Relaxed crystal structures

Zr8C3O2 (R-3m), relaxed in r2SCAN:
{"group": "R-3m", "cell": {"a": 6.585, "c": 16.004}, "sites": [["Zr", "6c", 0, 0, 0.2473], ["Zr", "18h", 0.5035, 0.4965, 0.2464], ["C", "9d", 0.5, 0, 0.5], ["O", "3a", 0, 0, 0], ["O", "3b", 0, 0, 0.5]]}
